Relaxed surfaces of ZrNb3N5 (Cm)

Miller indices refer to the conventional cell with roughly a = 9.8 Å, b = 4.3 Å, c = 7.0 Å, beta = 135.0°. A slab's termination, or an adsorbate's site, needn't be the most stable one. Unless it was free, the lattice is the bulk crystal's, which may come from another functional.

A (010) slab (25 N, 15 Nb and 5 Zr atoms), relaxed in r2SCAN:
45
Lattice="6.9798 0 0 -0.031 7.0682 0 0 0 23.5506" pbc="T T F"
N 3.477 3.396 7.333
N 2.251 0.772 7.402
N 6.26 2.301 7.437
N 0.698 4.771 7.462
Zr 2.686 5.668 7.508
N 4.767 6.307 7.458
Nb 4.236 1.527 7.61
Nb 1.366 2.652 7.645
Nb 5.672 4.407 7.657
Nb 1.945 0.708 9.579
N 4.145 1.339 9.615
N 1.361 2.865 9.645
Nb 0.606 5.128 9.615
N 2.765 5.77 9.564
Nb 5.047 6.336 9.596
N 0.017 0.02 9.65
Zr 6.25 2.037 9.668
N 5.566 4.226 9.658
N 2.171 0.696 11.775
Nb 4.155 1.539 11.775
N 6.289 2.313 11.775
Nb 1.581 2.766 11.775
N 3.495 3.544 11.775
Nb 5.476 4.299 11.775
N 0.665 4.82 11.775
Zr 2.714 5.623 11.775
N 4.771 6.405 11.775
N 0.017 0.02 13.9
N 4.145 1.339 13.935
Zr 6.25 2.037 13.882
N 1.361 2.865 13.905
N 5.566 4.226 13.893
Nb 0.606 5.128 13.935
Nb 1.945 0.708 13.972
N 2.765 5.77 13.987
Nb 5.047 6.336 13.955
Nb 4.236 1.527 15.941
Nb 1.366 2.652 15.905
Nb 5.672 4.407 15.893
Zr 2.686 5.668 16.042
N 2.251 0.772 16.148
N 6.26 2.301 16.113
N 0.698 4.771 16.089
N 4.767 6.307 16.092
N 3.477 3.396 16.217

A (201) slab (25 N, 15 Nb and 5 Zr atoms), relaxed in r2SCAN with the first 9 atoms held:
45
Lattice="4.2753 0 0 2.1376 11.1765 0 0 0 24.075" pbc="T T F"
Nb 4.275 11.062 11.914
N 2.138 6.846 12.026
N 4.275 0.023 12.114
N 2.138 2.142 12.132
Nb 4.275 2.385 12.103
N 4.275 4.46 12.058
Zr 4.275 6.637 12.137
N 4.275 8.894 12.082
Nb 2.138 8.969 12.161
N 4.275 0.11 7.473
N 2.138 2.242 7.63
N 2.138 6.7 7.597
N 4.275 9.188 7.633
N 4.275 4.326 7.658
Zr 2.138 8.764 7.684
Nb 2.138 4.752 7.77
Nb 2.138 0.059 7.925
Nb 4.275 2.156 7.85
Nb 2.138 6.608 9.708
N 4.275 2.348 9.826
N 2.138 8.864 9.842
N 2.138 -0.001 9.87
N 2.138 4.444 9.876
Nb 4.275 4.589 9.869
N 4.275 6.763 9.926
Nb 4.275 9.061 9.877
Zr 2.138 2.256 9.963
Nb 4.275 4.316 14.115
N 4.275 2.174 14.24
N 2.138 0.135 14.316
Nb 2.138 2.312 14.281
N 4.275 6.618 14.321
N 2.138 8.934 14.252
Zr 2.138 11.131 14.346
Nb 2.138 6.803 14.355
N 2.138 4.478 14.491
Nb 2.138 8.802 16.25
Nb 4.275 6.775 16.307
Nb 2.138 0.16 16.384
N 2.138 2.092 16.4
N 4.275 4.647 16.475
N 2.138 10.968 16.527
Zr 2.138 4.351 16.572
N 2.138 6.642 16.642
N 4.275 8.888 16.659

A (40-3) slab (25 N, 15 Nb and 5 Zr atoms), relaxed in r2SCAN with the first 9 atoms held:
45
Lattice="4.2753 0 0 2.1376 11.0353 0 0 0 24.2068" pbc="T T F"
N 4.275 2.163 11.981
Nb 4.275 4.447 11.971
N 2.138 0.045 12.098
Nb 2.138 6.713 12.092
N 2.138 8.817 12.132
Zr 2.138 2.275 12.189
N 2.138 4.477 12.214
N 4.275 6.635 12.168
Nb 2.138 10.881 12.236
N 2.138 4.473 7.412
N 4.275 11.03 7.634
N 4.275 2.235 7.659
N 4.275 6.646 7.662
N 2.138 8.664 7.684
Nb 4.275 9.076 7.727
Nb 2.138 1.984 7.832
Zr 4.275 4.415 7.795
Nb 2.138 6.537 7.898
N 4.275 8.738 9.689
Nb 2.138 0.007 9.759
Nb 4.275 2.205 9.843
N 2.138 2.191 9.909
N 4.275 4.348 9.906
N 2.138 6.614 9.883
N 4.275 0.041 10.029
Nb 4.275 6.45 9.986
Zr 2.138 8.912 10.002
N 2.138 6.563 14.179
Nb 2.138 0.068 14.325
Zr 4.275 6.674 14.331
Nb 2.138 8.843 14.289
N 4.275 0.028 14.411
N 2.138 2.202 14.354
N 4.275 4.444 14.38
Nb 2.138 4.326 14.467
N 4.275 8.863 14.482
Nb 2.138 2.327 16.34
Nb 4.275 4.398 16.426
Zr 4.275 0.101 16.491
N 4.275 6.713 16.509
Nb 4.275 8.571 16.54
N 2.138 0.053 16.602
N 2.138 8.971 16.602
N 4.275 2.326 16.736
N 2.138 4.419 16.654

A (10-1) slab (15 N, 9 Nb and 3 Zr atoms), relaxed in r2SCAN with the first 9 atoms held:
27
Lattice="4.2753 0 0 0 6.9798 0 0 0 24.9377" pbc="T T F"
N 2.138 6.92 11.034
N 0 2.096 11.727
Nb 2.138 1.862 11.794
N 2.138 4.139 12.295
Zr 0 4.179 12.528
Nb 2.138 6.306 13.016
N 0 6.257 13.256
N 2.138 1.336 13.904
Nb 0 1.434 13.857
N 0 3.692 7.745
N 2.138 5.633 8.274
Nb 0 5.549 8.387
N 0 0.69 8.674
Zr 2.138 0.655 9.058
Nb 0 2.764 9.305
N 2.138 2.737 9.724
N 0 4.798 10.302
Nb 2.138 4.845 10.273
N 0 3.443 14.552
N 2.138 5.586 15.334
Nb 0 5.382 15.38
Zr 2.138 0.788 15.875
N 0 0.627 15.961
Nb 0 2.862 16.461
N 2.138 2.729 16.832
Nb 2.138 4.646 17.169
N 0 4.8 17.495

A (100) slab (15 N, 9 Nb and 3 Zr atoms), relaxed in r2SCAN with the first 9 atoms held:
27
Lattice="4.2753 0 0 0 7.0682 0 0 0 24.8644" pbc="T T F"
N 2.138 0.007 10.99
Zr 2.138 2.051 11.745
N 0 2.284 11.704
N 2.138 4.212 12.398
Nb 0 4.259 12.496
Nb 2.138 6.324 12.915
N 0 6.392 13.148
N 2.138 1.331 13.826
Nb 0 1.572 13.875
N 0 3.662 7.651
Zr 0 5.645 8.206
N 2.138 5.866 8.285
N 0 0.739 8.779
Nb 2.138 0.655 9.155
Nb 0 2.826 9.23
N 2.138 2.787 9.661
N 0 4.896 10.241
Nb 2.138 4.984 10.327
N 0 3.581 14.474
Zr 0 5.65 15.345
N 2.138 5.825 15.442
Nb 2.138 0.879 15.733
N 0 0.689 16.006
Nb 0 2.818 16.303
N 2.138 2.73 16.734
Nb 2.138 4.619 17.152
N 0 4.736 17.39

A (11-1) slab (15 N, 9 Nb and 3 Zr atoms), relaxed in r2SCAN with the first 9 atoms held:
27
Lattice="5.3973 0 0 0.9042 5.3413 0 0 0 25.272" pbc="T T F"
N 1.029 2.667 11.158
Zr 2.894 1.514 11.573
N 4.709 0.325 11.95
Nb 1.998 4.346 12.261
N 3.738 3.222 12.629
Nb 5.473 2.17 13.022
N 1.869 0.704 13.281
Nb 4.641 4.784 13.654
N 1.118 3.735 14.114
N 2.86 4.171 7.637
Zr 4.61 3.049 8.018
N 0.946 1.74 8.285
Nb 2.45 0.426 8.678
N 5.376 4.663 8.918
Nb 1.765 3.529 9.327
N 3.611 2.103 9.534
Nb 5.386 0.779 9.969
N 2.812 5.142 10.476
N 4.718 1.2 14.809
Zr 1.221 0.058 15.199
N 3.867 4.18 15.617
Nb 5.54 2.931 15.951
N 2.032 1.763 16.315
Nb 4.083 0.57 16.622
N 1.077 4.602 17.029
Nb 2.832 3.25 17.105
N 4.445 2.227 17.679

A (30-2) slab (35 N, 21 Nb and 7 Zr atoms), relaxed in r2SCAN with the first 23 atoms held:
63
Lattice="4.2753 0 0 0 15.6193 0 0 0 25.8261" pbc="T T F"
N 2.138 3.142 11.016
Nb 2.138 1.054 11.278
N 0 0.987 11.364
Nb 0 14.413 11.482
N 2.138 14.478 11.719
N 0 12.154 11.819
Zr 2.138 12.295 12.009
N 2.138 10.075 12.238
Nb 0 9.897 12.403
N 0 7.84 12.595
N 2.138 5.685 12.944
Nb 0 5.752 12.857
Nb 2.138 3.492 13.061
N 0 3.557 13.298
N 2.138 1.233 13.399
Zr 0 1.373 13.588
N 0 14.773 13.817
Nb 2.138 14.595 13.983
N 2.138 12.537 14.175
Nb 2.138 10.449 14.436
N 0 10.382 14.523
Nb 0 8.189 14.64
N 2.138 8.254 14.877
N 0 11.579 7.601
Nb 2.138 11.214 7.751
N 2.138 9.289 7.856
N 0 7.037 8.221
Nb 2.138 7.376 8.234
N 0 2.859 8.536
N 2.138 5.058 8.464
Nb 0 4.967 8.734
Zr 2.138 2.871 8.914
N 2.138 0.704 9.119
Nb 0 0.527 9.318
N 0 14.143 9.397
Nb 0 12.223 9.587
N 2.138 11.874 9.729
Nb 2.138 9.666 9.975
N 2.138 7.404 10.224
N 0 9.784 10.215
Zr 0 7.627 10.476
N 0 5.317 10.689
Nb 2.138 5.209 10.8
N 0 5.935 14.92
Zr 2.138 6.053 15.092
N 2.138 3.859 15.404
Nb 0 3.763 15.515
N 0 1.629 15.752
Nb 0 14.954 16.045
Nb 2.138 12.859 16.137
N 2.138 15.093 16.111
N 0 12.907 16.498
Zr 0 10.731 16.579
N 2.138 10.716 16.692
Nb 2.138 8.226 16.963
N 0 8.6 16.966
N 2.138 6.366 17.246
Nb 2.138 4.198 17.453
Nb 0 2.078 17.641
N 0 4.199 17.676
N 2.138 2.112 18.022
Zr 2.138 0.056 18.108
N 0 15.535 18.234

A (100) slab (30 N, 18 Nb and 6 Zr atoms), relaxed in r2SCAN with the first 20 atoms held:
54
Lattice="4.2753 0 0 0 14.1365 0 0 0 25.4696" pbc="T T F"
N 2.138 0.007 10.99
N 2.138 7.075 10.99
Zr 2.138 2.051 11.745
N 0 2.284 11.704
Zr 2.138 9.119 11.745
N 0 9.352 11.704
N 2.138 4.212 12.398
N 2.138 11.28 12.398
Nb 0 4.259 12.496
Nb 0 11.327 12.496
Nb 2.138 6.324 12.915
Nb 2.138 13.392 12.915
N 0 6.392 13.148
N 0 13.46 13.148
N 2.138 1.331 13.826
N 2.138 8.4 13.826
Nb 0 1.572 13.875
Nb 0 8.64 13.875
N 0 3.557 14.48
N 0 10.625 14.48
N 0 10.711 7.656
N 2.138 5.723 8.156
Zr 0 12.672 8.208
N 2.138 12.99 8.241
Zr 0 5.791 8.333
N 0 0.835 8.755
N 0 7.775 8.772
Nb 2.138 7.683 9.145
Nb 2.138 0.701 9.158
Nb 0 9.848 9.232
N 2.138 2.852 9.578
N 2.138 9.841 9.644
Nb 0 2.643 9.713
N 0 11.915 10.222
N 0 4.876 10.253
Nb 2.138 5.013 10.314
Nb 2.138 12.132 10.346
Zr 0 5.666 15.252
N 2.138 5.833 15.275
Zr 0 12.739 15.325
N 2.138 12.875 15.369
Nb 2.138 0.944 15.766
N 0 7.797 15.878
N 0 0.712 15.986
Nb 0 2.845 16.31
Nb 2.138 7.769 16.282
Nb 0 9.932 16.341
N 2.138 2.78 16.749
N 2.138 9.866 16.707
Nb 2.138 11.744 17.122
Nb 2.138 4.92 17.162
N 0 4.733 17.266
N 0 11.863 17.389
N 2.138 6.783 17.821

A (310) slab (30 N, 18 Nb and 6 Zr atoms), relaxed in r2SCAN with the first 20 atoms held:
54
Lattice="7.0682 0 0 -3.5188 7.301 0 0 0 28.1036" pbc="T T F"
N 3.542 5.437 11.981
Nb -0.71 2.839 12.283
N 2.218 0.326 12.429
Zr 1.498 5.076 12.645
N 4.226 2.528 12.855
N -0.663 4.764 13.218
Nb 1.977 2.18 13.493
N 1.266 6.973 13.631
Nb 4.294 4.517 13.672
N -0.007 1.891 14.025
Nb -0.71 6.595 14.326
N 2.218 4.081 14.473
Zr 5.017 1.53 14.688
N -2.843 6.283 14.899
N 2.856 1.218 15.262
Nb 1.977 5.936 15.537
Nb 0.744 0.971 15.716
N 4.784 3.427 15.674
N -0.007 5.646 16.069
Nb 2.809 3.049 16.37
N 4.697 2.934 7.676
N -0.085 5.291 7.968
Zr -2.041 5.013 8.369
Nb 2.891 2.764 8.499
N 0.754 2.412 8.743
N 2.836 4.626 9.083
Nb 5.791 2.283 9.258
Nb 0.695 4.488 9.395
N -2.299 6.697 9.579
N 3.577 1.751 9.97
N -1.314 3.974 10.246
Nb 2.903 6.248 10.362
Zr 1.397 1.27 10.563
N 0.745 6.115 10.84
N 6.339 0.979 10.985
Nb -1.443 5.699 11.38
Nb 4.307 0.827 11.639
N 1.271 3.168 11.649
N 5.725 0.567 16.494
Zr -2.125 5.267 16.762
N 0.712 2.725 17.071
N 2.847 4.971 17.366
Nb 5.65 2.542 17.596
Nb 0.722 4.733 17.626
N -2.236 7.143 17.945
N 3.524 2.153 18.196
Nb 2.668 6.977 18.17
N -1.245 4.324 18.617
Zr 1.315 1.616 18.995
N 0.805 6.438 18.981
Nb -1.06 6.213 19.416
N 6.344 1.423 19.46
Nb 4.291 1.105 19.605
N 2.435 0.639 20.478

A (30-2) slab (35 N, 21 Nb and 7 Zr atoms), relaxed in r2SCAN with the first 24 atoms held:
63
Lattice="4.2753 0 0 0 15.6193 0 0 0 25.8629" pbc="T T F"
Nb 0 5.752 10.921
N 2.138 5.685 11.007
Nb 2.138 3.492 11.124
N 0 3.557 11.361
N 2.138 1.233 11.462
Zr 0 1.373 11.652
N 0 14.773 11.88
Nb 2.138 14.595 12.046
N 2.138 12.537 12.238
Nb 2.138 10.449 12.5
N 0 10.382 12.586
Nb 0 8.189 12.704
N 2.138 8.254 12.94
N 0 5.93 13.041
Zr 2.138 6.071 13.231
N 2.138 3.851 13.46
Nb 0 3.673 13.625
N 0 1.616 13.817
Nb 0 15.147 14.079
N 2.138 15.08 14.165
Nb 2.138 12.887 14.283
N 0 12.952 14.52
N 2.138 10.628 14.62
Zr 0 10.769 14.81
N 0 13.836 7.645
N 2.138 11.678 7.792
Nb 0 11.909 7.854
N 0 9.711 8.088
N 2.138 7.508 8.184
Nb 2.138 9.635 8.394
Zr 0 7.553 8.564
N 0 5.385 8.768
N 2.138 3.205 9.042
Nb 2.138 5.2 8.956
Nb 2.138 1.267 9.428
Nb 0 14.49 9.382
N 0 0.946 9.458
N 0 12.155 9.805
N 2.138 14.536 9.795
Zr 2.138 12.366 10.12
N 2.138 10.054 10.346
Nb 0 9.904 10.43
N 0 7.826 10.677
N 0 8.544 15.018
Nb 2.138 8.552 15.127
N 2.138 6.396 15.414
N 0 4.197 15.698
Nb 2.138 4.176 15.714
Nb 0 1.934 15.842
N 2.138 1.936 16.2
Zr 2.138 15.338 16.224
N 0 15.355 16.338
Nb 0 12.9 16.614
N 2.138 13.236 16.594
N 0 10.994 16.991
Nb 0 8.974 17.079
Nb 2.138 6.702 17.347
N 2.138 8.777 17.273
Zr 0 4.678 17.741
N 0 6.859 17.73
N 2.138 4.682 18.044
Nb 2.138 2.668 18.082
N 0 2.485 18.253
